Relaxed structures: In0.875Ga0.125As/InAs0.75P0.25 on GaSb(001)

Each layer is strained to the substrate's lattice, and an alloy is one quasirandom cell.

A superlattice of the two layers (As42Ga3In45P6), relaxed in r2SCAN:
96
Lattice="8.6394 0 0 0 8.6394 0 0 0 35.6879" pbc="T T T"
In 8.635 0.001 0.725
In 0.008 4.32 0.749
Ga 4.315 4.363 0.716
In 4.324 8.596 0.695
As 6.373 4.328 2.131
As 2.168 0.009 2.212
As 6.471 -0.001 2.21
As 2.269 4.319 2.152
In 2.192 2.177 3.721
In 6.45 2.183 3.681
In 2.178 6.469 3.685
In 6.461 6.463 3.683
As 8.619 2.166 5.199
As 4.321 6.484 5.206
As 8.636 6.472 5.173
As 4.343 2.158 5.254
In 4.344 4.344 6.727
In 8.613 4.336 6.708
In 4.343 8.617 6.738
In 8.611 8.621 6.721
As 2.164 0.002 8.208
As 2.155 4.319 8.177
As 6.482 4.417 8.272
As 6.468 8.535 8.304
In 2.18 2.178 9.696
In 6.463 2.173 9.698
In 2.174 6.462 9.692
Ga 6.46 6.456 9.701
As 8.539 6.48 11.069
As 0.002 2.154 11.16
As 4.322 2.253 11.239
As 4.414 6.386 11.151
Ga 4.346 4.337 12.601
In 8.618 4.342 12.608
In 4.338 8.618 12.621
In 8.621 8.612 12.621
As 2.263 4.344 13.987
As 6.379 4.322 14.039
As 6.48 0 14.141
As 2.16 8.622 14.109
In 2.178 2.201 15.553
In 6.464 2.188 15.599
In 2.185 6.443 15.59
In 6.457 6.454 15.597
As 0.011 2.197 17.083
As 4.31 2.177 17.108
As 0.002 6.445 17.077
As 4.32 6.466 17.127
In 4.311 0.007 18.597
In 4.353 4.316 18.646
In 8.606 4.33 18.648
In 0.01 8.632 18.56
As 2.164 4.33 20.125
P 6.476 4.329 20.095
As 2.156 8.631 20.11
As 6.486 8.635 20.075
In 6.481 2.2 21.533
In 2.16 2.159 21.612
In 6.442 6.444 21.566
In 2.205 6.481 21.648
As 4.348 2.164 23.078
As 8.613 2.166 23.079
P 4.351 6.475 23.075
As 8.615 6.475 23.071
In 4.375 8.597 24.54
In 8.591 4.324 24.586
In 4.37 4.362 24.551
In 8.585 8.636 24.574
As 2.166 4.326 26.023
P 6.474 4.326 26.035
As 2.167 8.634 26.016
P 6.473 8.633 26.027
In 6.477 2.155 27.443
In 2.16 2.161 27.527
In 2.156 6.478 27.535
In 6.483 6.485 27.452
As 4.346 2.162 28.992
As 8.612 2.154 29.013
As 4.346 6.476 28.991
As 8.612 6.485 29.01
In 4.375 4.32 30.503
In 8.581 4.327 30.523
In 4.336 8.638 30.489
In 8.624 8.631 30.544
As 2.168 4.327 31.954
P 6.467 4.329 31.989
As 2.19 8.626 32.018
As 6.449 8.627 32.052
In 2.189 2.186 33.478
In 6.45 2.228 33.462
In 2.23 6.445 33.519
In 6.411 6.407 33.506
As 8.636 2.171 34.927
As -0.001 6.469 34.93
As 4.323 2.273 35.029
P 4.322 6.361 35.032
